Relaxed point defects in TaAlPt (F-43m)

Each is one defect in a periodic cell, named by the atoms that it adds and removes. Nearby atoms may have rearranged, and its site needn't be the most stable one. Unless it was free, the lattice is the bulk crystal's, which may come from another functional.

One Pt vacancy (Al20Pt19Ta20), relaxed in r2SCAN:
59
Lattice="-3.0173 6.0345 9.0518 9.0518 6.0345 3.0173 3.0173 6.0345 -9.0518" pbc="T T T"
Ta 3.165 6.179 -8.909
Al 3.02 6.039 -6.037
Al 6.032 9.047 -6.037
Pt 1.53 7.548 -4.545
Pt 10.58 10.583 -4.533
Ta 3.017 6.034 -3.004
Ta 6.025 9.044 -3.011
Al 3.013 9.054 -3.044
Al 9.05 9.052 -3.033
Ta 9.046 12.077 -3.027
Pt 1.516 4.504 -1.489
Pt 4.523 7.539 -1.499
Pt 1.51 10.581 -1.494
Pt 7.543 10.56 -1.509
Al 0.003 3.013 0.003
Ta 0.006 6.039 0.006
Al 3.019 5.994 0.005
Ta 6.036 6.03 0.013
Ta 3.012 9.048 0.006
Ta 9.062 9.044 -0.006
Al 0.005 9.092 -0.002
Al 6.036 9.052 0.015
Al 3.015 12.074 0.003
Ta 6.04 12.077 0.01
Al 9.067 12.069 -0.001
Ta 9.065 15.091 -0.001
Ta 2.875 2.873 0.147
Pt 4.512 4.505 1.51
Pt 1.509 7.543 1.509
Pt 7.562 7.538 1.53
Pt 4.506 10.583 1.516
Pt 7.553 13.582 1.512
Ta 0.142 2.873 2.87
Ta 2.87 12.213 2.875
Al -0.002 5.994 3.012
Ta 3.011 6.039 3.012
Al 6.061 6.032 3.013
Ta 0.006 9.048 3.011
Al 3.012 9.092 3.019
Ta 6.021 9.053 3.017
Al 6.008 12.067 3.022
Ta 6.048 15.087 3.017
Pt 1.501 4.504 4.506
Pt -1.506 7.539 4.516
Pt 4.516 7.547 4.523
Pt 7.557 10.54 4.524
Pt 1.507 10.581 4.512
Pt 4.507 13.573 4.505
Ta 0 6.034 6.021
Al 3.002 6.034 6.036
Ta 3.004 9.056 6.036
Al 6.065 9.052 6.034
Al 3.016 12.069 6.004
Ta 6.034 12.065 6.022
Al 0.004 9.054 6.061
Pt 4.526 10.56 7.543
Pt 1.488 7.548 7.562
Al 2.987 9.052 9.053
Al 6.035 12.069 9.082
